Relaxed structures: amorphous Si72Al28 oxynitride with 15% N

A learned potential made each cell by melting and quenching, and DFT then relaxed it at 0 K.

A cell of the glass, with its volume free (Al10N10O54Si27), relaxed in r2SCAN+rVV10:
101
Lattice="10.8883 0 0 0 10.8883 0 0 0 10.8883" pbc="T T T"
O 5.88 8.207 0.143
O 9.252 2.695 0.244
O 9.553 10.471 0.263
O 4.627 3.329 0.519
Si 8.089 0.078 0.783
O 6.923 4.759 0.938
Si 0.133 10.504 0.951
O 0.448 3.39 1.341
N 2.867 5.119 1.407
O 7.547 9.619 1.407
Si 6.392 8.54 1.643
O 0.644 9.124 1.657
O 4.949 1.098 1.845
O 0.128 0.836 1.939
Si 4.39 2.616 1.936
Al 9.922 2.161 1.989
O 3.056 10.188 2.039
O 8.202 1.161 2.078
Si 1.777 3.962 2.138
O 5.129 6.558 2.107
O 7.619 7.237 2.075
Al 6.588 5.653 2.343
O 2.664 7.606 2.341
O 2.814 2.711 2.44
Si 3.569 6.295 2.469
Si 2.007 9.059 2.518
Si 4.438 10.694 2.737
N 5.479 9.314 2.888
O 5.175 3.608 2.996
O 0.975 4.721 3.32
Si 8.732 7.531 3.358
O 9.551 8.889 3.569
Si 8.081 1.27 3.78
N 9.597 2.07 3.901
O 6.931 5.032 4.084
O 3.658 5.906 4.086
N 9.517 6.192 4.072
O 1.686 9.287 4.085
O 4.17 0.53 4.164
O 1.335 1.267 4.291
O 6.941 2.305 4.291
Si 6.037 3.611 4.369
O 7.416 7.668 4.4
Si 0.168 5.529 4.473
Al 6.44 9.293 4.487
N 7.745 10.643 4.473
Si 10.762 1.343 4.908
Si 9.134 9.789 4.923
Al 2.886 1.364 4.988
O 1.363 6.47 5.083
Al 7.953 6.116 5.201
O 2.356 3.298 5.336
O 10.355 10.721 5.301
Si 2.952 6.467 5.432
Si 2.038 9.137 5.625
O 5.236 3.804 5.719
O 10.833 4.515 5.737
O 3.201 8.009 5.848
O 5.738 8.872 5.98
O 8.813 8.903 6.216
O 2.704 10.546 6.173
Si 1.001 3.438 6.337
N 0.103 2.022 6.539
Al 3.668 3.701 6.474
O 0.74 8.701 6.464
O 3.808 1.804 6.635
O 3.61 5.613 6.752
O 8.056 6.497 6.863
Si 3.602 0.36 7.416
Si 8.448 7.972 7.486
Si 5.646 8.977 7.557
N 1.925 3.836 7.762
O 1.091 6.486 7.81
O 4.911 10.428 7.824
Si 0.505 7.999 7.902
Si 10.326 1.453 8.031
O 8.813 1.775 8.34
O 9.846 7.89 8.332
O 10.813 10.809 8.296
N 7.186 8.702 8.399
Al 4.013 6.228 8.497
N 4.907 7.737 8.522
N 2.543 0.655 8.656
Si 1.34 5.196 8.751
O 1.471 8.852 8.907
Al 2.045 2.364 8.986
Si 1.302 10.464 9.123
O 0.295 2.24 9.262
O 7.041 3.592 9.453
Si 6.32 7.711 9.533
O 2.687 5.699 9.578
O 0.095 4.889 9.694
O 7.087 6.288 9.703
Al 8.011 2.214 9.834
O 4.87 5.108 9.833
O 2.441 3.339 10.334
Si 6.549 4.851 10.265
O 7.269 0.814 10.536
Al 10.746 3.413 10.555
O 1.203 10.773 10.676
Si 3.542 4.46 10.798

A cell of the glass, with its volume free (Al11N9O55Si26), relaxed in r2SCAN+rVV10:
101
Lattice="11.0494 0 0 0 11.0494 0 0 0 11.0494" pbc="T T T"
O 6.346 8.361 0.025
O 9.749 3.753 0.076
O 3.136 5.305 0.158
O 3.601 0.461 0.252
O 7.21 10.751 0.45
O 0.879 1.969 0.46
Si 4.954 7.902 0.742
Si 7.587 9.185 0.665
O 9.689 6.591 1.104
O 1.89 9.586 1.094
Si 6.002 5.057 1.203
O 1.135 4.211 1.323
N 1.578 7.127 1.268
O 5.206 6.457 1.432
Si 2.176 5.558 1.501
Al 3.448 10.368 1.505
O 7.512 5.25 1.737
Al 1.558 2.512 1.966
N 4.557 8.995 1.959
O 5.385 3.89 2.106
Si 8.971 5.642 2.246
Si 1.151 8.517 2.177
O 7.869 8.913 2.202
O 10.68 8.951 2.307
O 9.82 4.316 2.502
O 3.08 2.274 2.859
Al 9.26 8.356 3.01
N 2.844 5.085 3.074
Al 4.104 3.712 3.156
O 0.5 2.31 3.276
O 3.789 10.852 3.331
N 9.032 6.621 3.624
Si 4.729 9.408 3.559
Si 10.599 3.537 3.65
O 1.729 8.772 3.687
O 6.186 9.852 4.043
Al 3.572 1.276 4.27
O 9.394 2.77 4.381
O 0.434 4.667 4.44
O 4.923 2.559 4.544
Si 1.965 5.208 4.538
O 4.03 8.501 4.73
O 9.259 8.705 4.899
Si 2.45 8.234 5.04
O 7.378 1.358 5.074
O 2.009 6.687 5.183
Si 8.795 7.001 5.207
O 9.77 0.215 5.34
Al 6.705 10.755 5.345
Si 9.051 1.697 5.481
Si 6.216 2.644 5.576
O 7.15 3.945 5.672
O 2.724 4.287 5.716
O 7.229 7.07 5.712
O 2.913 1.012 5.817
Si 9.561 9.837 6.079
O 2.024 8.927 6.439
O 5.379 11.003 6.398
O 9.606 6.585 6.532
O 7.896 10.061 6.545
N 9.275 2.394 6.974
Si 2.086 4.144 7.214
N 6.144 2.322 7.258
Al 7.723 3.355 7.301
O 0.53 4.533 7.257
Si 6.771 7.153 7.255
N 10.515 9.231 7.313
Si 2.569 1.037 7.383
O 1.722 2.488 7.534
O 5.806 8.471 7.459
Al 10.887 2.957 7.636
Si 1.148 9.437 7.743
Si 5.492 0.838 7.758
O 1.42 11.045 7.807
Al 9.845 7.604 7.94
Si 7.02 9.484 7.913
O 6.472 5.772 7.958
O 8.018 8.111 8.104
O 3.119 4.674 8.371
N 3.916 0.982 8.467
N 6.611 10.871 8.765
O 8.116 3.891 8.967
O 1.535 8.745 9.151
O 10.558 2.543 9.301
Al 6.995 5.219 9.535
O 10.381 7.067 9.487
Si 9.085 2.912 9.904
O 1.184 4.256 9.892
Si 2.806 4.334 9.957
Si 4.077 1.455 10.149
Si 6.964 0.649 10.244
O 8.272 1.586 10.186
O 8.019 6.347 10.203
O 5.693 1.638 10.328
O 3.398 2.894 10.351
O 5.922 4.624 10.699
Si 9.289 7.157 10.675
O 3.82 8.021 10.652
Al 2.117 8.261 10.756
O 8.886 8.752 10.823
Si 0.314 3.377 10.94

A cell of the glass, with its volume free (Al10N10O54Si27), relaxed in r2SCAN+rVV10:
101
Lattice="11.1175 0 0 0 11.1175 0 0 0 11.1175" pbc="T T T"
Si 2.618 2.001 0.022
O 9.27 9.356 0.026
Si 8.231 4.349 0.193
O 6.636 4.196 0.327
Si 2.921 5.942 0.299
O 4.192 9.148 0.274
Al 5.021 3.786 0.462
O 3.85 4.856 1.07
Si 1.577 0.038 1.159
O 2.689 7.261 1.207
O 7.585 10.994 1.28
O 0.034 10.77 1.355
Al 10.277 9.293 1.521
N 2.038 1.67 1.566
O 10.916 7.653 1.633
Si 3.38 8.676 1.561
O 8.846 4.26 1.687
O 2.341 9.894 1.805
O 5.163 0.283 2.444
Si 6.757 0.289 2.669
O 4.271 8.496 2.886
O 7.212 1.857 2.987
Si 10.221 7.308 3.041
O 9.433 8.822 3.095
Si 1.79 2.138 3.178
Si 8.655 4.732 3.214
O 8.94 6.336 3.183
O 0.193 2.175 3.383
O 2.373 3.592 3.655
O 7.2 4.292 3.821
Al 4.222 0.664 3.895
O 2.508 0.945 3.964
N 4.852 2.633 4.012
N 7.254 10.579 4.044
Si 6.513 2.821 4.113
O 9.826 4.176 4.166
O 0.163 7.089 4.24
Al 8.311 9.191 4.425
Si 4.036 8.782 4.474
Si 10.428 2.751 4.593
Si 3.618 3.532 4.719
O 2.51 8.272 4.81
O 4.314 10.294 4.869
O 9.34 1.712 5.034
O 5.021 7.681 5.214
Al 8.071 0.599 5.252
Si 1.172 7.619 5.391
O 9.348 10.246 5.392
N 3.794 5.085 5.487
O 6.905 2.168 5.608
O 8.263 7.92 5.671
Si 4.989 6.241 5.914
O 3.127 2.626 5.99
O 0.227 2.909 5.952
O 0.351 8.73 6.236
O 6.419 5.697 6.304
O 1.525 6.407 6.431
Si 10.48 9.953 6.496
O 0.098 0.226 6.574
Si 2.75 5.44 6.853
O 7.846 0.542 7.122
Si 0.059 1.759 7.073
Si 8.327 8.13 7.246
Al 7.241 2.289 7.394
O 4.029 6.511 7.412
Si 2.802 2.647 7.542
O 1.549 1.622 7.838
N 8.18 3.785 7.809
Al 7.285 5.347 7.78
O 7.094 9.11 7.789
N 9.469 9.412 7.85
N 2.394 4.256 8.004
O 8.591 6.7 8.065
Si 8.023 10.43 8.148
O 3.897 1.766 8.286
N 10.314 1.983 8.491
O 6.317 2.043 8.848
Si 9.468 3.412 8.87
O 6.102 5.971 8.921
Si 4.76 6.814 8.938
N 10.552 4.781 8.969
O 4.836 8.425 8.977
Al 0.673 1.091 9.448
Si 9.732 6.176 9.419
Si 4.958 1.486 9.456
Al 1.162 4.391 9.474
O 0.16 10.57 9.5
O 10.586 7.503 9.618
Al 10.329 9.2 9.576
O 5.071 10.993 9.709
O 8.021 10.986 9.655
O 3.756 6.339 10.063
O 1.447 2.704 10.175
Si 5.16 9.455 10.18
O 8.903 3.184 10.417
O 8.631 5.79 10.575
O 2.104 0.431 10.675
O 6.655 9.117 10.75
N 4.265 2.324 10.822
O 1.565 5.325 10.863
Si 7.83 10.165 11.059

A cell of the glass, with its volume free (Al10N10O54Si27), relaxed in r2SCAN+rVV10:
101
Lattice="11.0595 0 0 0 11.0595 0 0 0 11.0595" pbc="T T T"
O 8.982 6.816 0.129
O 1.913 6.41 0.3
O 10.982 2.983 0.405
O 3.176 10.468 0.728
Si 9.809 1.993 0.858
Si 1.113 7.652 0.934
O 7.187 0.419 1
Al 5.724 5.033 1.163
O 5.747 6.931 1.292
Si 9.435 6.37 1.616
O 10.136 0.585 1.705
O 4.338 4.25 1.818
O 8.661 2.519 1.928
N 9.761 4.81 2.115
N 11.014 7.038 2.136
N 1.931 8.506 2.123
O 8.518 9.306 2.071
Si 3.11 9.7 2.14
Al 8.386 11.007 2.129
O 4.45 8.855 2.433
O 8.151 6.789 2.494
O 2.791 2.216 2.698
Si 8.544 3.883 2.841
O 6.922 4.391 2.805
Si 5.397 7.625 2.802
Si 3.259 3.752 2.9
O 1.946 4.688 2.954
Al 0.298 5.249 3.013
Si 8.089 8.241 3.168
Si 0.696 8.274 3.259
O 2.818 10.742 3.324
Al 10.673 0.18 3.352
O 10.973 9.597 3.539
O 6.555 8.438 3.608
O 5.037 6.343 3.691
O 8.877 0.19 3.893
Si 2.376 1.151 3.872
Al 5.737 4.803 4.126
N 0.721 1.21 4.251
O 4.273 3.731 4.297
O 8.96 3.539 4.397
O 9.018 8.086 4.449
O 1.236 7.606 4.618
N 10.775 5.466 4.728
O 3.192 1.506 5.193
Si 8.722 0.109 5.549
Si 10.048 4.16 5.493
O 6.351 4.535 5.736
Si 0.455 6.638 5.674
O 7.143 0.411 5.81
Si 0.286 1.558 5.879
Al 4.179 2.689 5.882
O 0.199 3.176 5.969
O 9.738 1.195 6.103
Si 8.999 8.198 6.055
O 9.076 9.801 6.298
O 10.367 7.473 6.515
O 7.655 7.61 6.678
Si 5.951 0.168 6.842
N 1.549 6.055 6.823
O 1.211 0.838 6.933
O 5.12 1.498 6.891
O 9.327 4.565 6.897
O 4.062 4.139 6.957
Si 5.617 4.904 7.119
Al 3.291 5.789 7.261
N 4.991 6.483 7.31
Al 6.17 7.85 7.489
N 5.87 9.755 7.624
O 6.27 4.232 8.419
Si 0.997 5.975 8.43
Si 9.465 4.724 8.502
Al 1.363 0.406 8.602
O 8.654 6.116 8.787
O 0.229 10.173 8.848
O 0.49 7.403 8.906
O 2.592 5.752 8.971
N 0.06 4.664 9.091
O 2.862 10.722 9.161
O 8.63 3.602 9.291
Si 6.39 9.746 9.283
O 1.038 1.956 9.356
O 9.294 8.616 9.364
Si 10.912 8.792 9.469
O 7.611 10.778 9.457
N 6.681 7.98 9.564
Si 7.059 3.651 9.707
Si 8.384 7.359 9.775
O 6.613 2.115 10.004
Si 0.789 3.323 10.091
O 5.276 10.386 10.249
O 3.81 8.36 10.307
Si 3.678 10.004 10.31
Si 7.55 0.913 10.571
O 9.091 1.424 10.605
Si 2.87 5.389 10.565
Al 5.171 7.338 10.646
O 2.217 3.927 10.685
O 4.46 5.67 10.692
O 6.853 4.559 11.014
O 0.364 8.672 11.018

A cell of the glass, with its volume free (Al11N9O55Si26), relaxed in r2SCAN+rVV10:
101
Lattice="11.0491 0 0 0 11.0491 0 0 0 11.0491" pbc="T T T"
O 9.526 7.055 0.038
O 7.848 10.767 0.007
O 1.524 4.667 0.11
O 2.874 10.395 0.334
N 3.861 1.586 0.789
O 2.883 7.35 0.98
O 0.443 8.482 0.964
O 10.156 10.676 1.052
Si 7.514 3.728 1.236
N 8.184 5.288 1.224
Si 4.441 7.714 1.271
Si 2.675 0.503 1.435
Si 4.334 3 1.449
Si 7.261 10.137 1.39
O 5.234 6.327 1.52
O 7.56 8.541 1.456
O 5.755 10.663 1.544
Al 8.471 7.068 1.617
N 5.828 3.761 1.661
O 1.239 1.219 1.768
Al 1.633 4.58 1.837
Si 1.569 7.525 1.857
O 7.966 2.383 2.034
O 0.901 6.129 2.092
N 3.431 4.209 2.193
Al 10.445 9.405 2.161
Si 4.918 5.085 2.472
O 4.598 8.567 2.604
O 8.083 10.801 2.677
O 9.753 7.846 2.761
O 0.584 3.629 2.89
Al 4.805 10.236 2.94
O 3.065 10.831 2.926
Si 0.31 1.005 3.097
Si 8.284 1.295 3.195
O 1.743 8.346 3.198
O 0.26 10.39 3.288
O 9.882 1.493 3.399
O 5.12 5.588 3.999
Al 1.855 9.889 3.967
O 9.213 3.987 4.072
Si 10.828 4.205 4.151
Si 9.989 7.074 4.236
O 8.474 6.456 4.318
O 1.208 1.197 4.426
O 10.997 5.819 4.405
O 5.323 10.927 4.412
O 7.447 1.42 4.587
Si 8.383 4.972 5.06
O 6.917 4.345 5.201
O 10.467 8.227 5.22
Si 6.088 0.895 5.37
O 2.749 2.851 5.455
O 0.231 3.419 5.503
Si 5.714 5.429 5.532
Si 1.281 2.196 5.699
O 1.629 9.667 5.652
O 5.214 2.226 5.754
Si 4.064 3.184 6.282
O 6.505 6.584 6.307
Si 0.425 8.868 6.334
N 4.483 4.796 6.516
O 9.157 5.185 6.451
O 6.284 0.211 6.814
N 1.083 1.496 7.206
O 1.074 7.634 7.212
O 10.474 9.783 7.243
Al 7.291 6.95 7.834
O 8.789 7.838 7.782
O 3.47 3.078 7.92
Al 9.275 4.743 8.06
O 9.247 2.989 8.24
Al 3.772 4.905 8.207
Si 9.252 9.294 8.229
O 7.995 10.297 8.333
Si 6.621 0.123 8.398
Si 2.219 1.998 8.415
Al 10.773 1.922 8.473
Si 1.818 7.166 8.545
O 1.979 5.452 8.597
O 6.041 7.819 8.62
O 3.289 7.779 8.719
O 7.041 1.647 8.902
O 7.995 5.592 8.942
O 3.002 0.839 9.114
N 1.069 2.909 9.258
O 4.62 5.734 9.45
Si 4.759 7.378 9.431
O 5.435 10.756 9.388
Si 8.408 2.214 9.506
O 10.417 5.004 9.484
Si 0.957 4.478 9.719
N 9.69 1.137 9.76
O 0.804 7.367 9.77
N 9.959 9.385 9.815
Al 4.053 0.201 10.327
Al 8.845 5.439 10.542
Si 10.694 8.097 10.586
O 8.057 3.364 10.662
Si 9.444 10.794 10.671
O 4.912 8.173 10.844
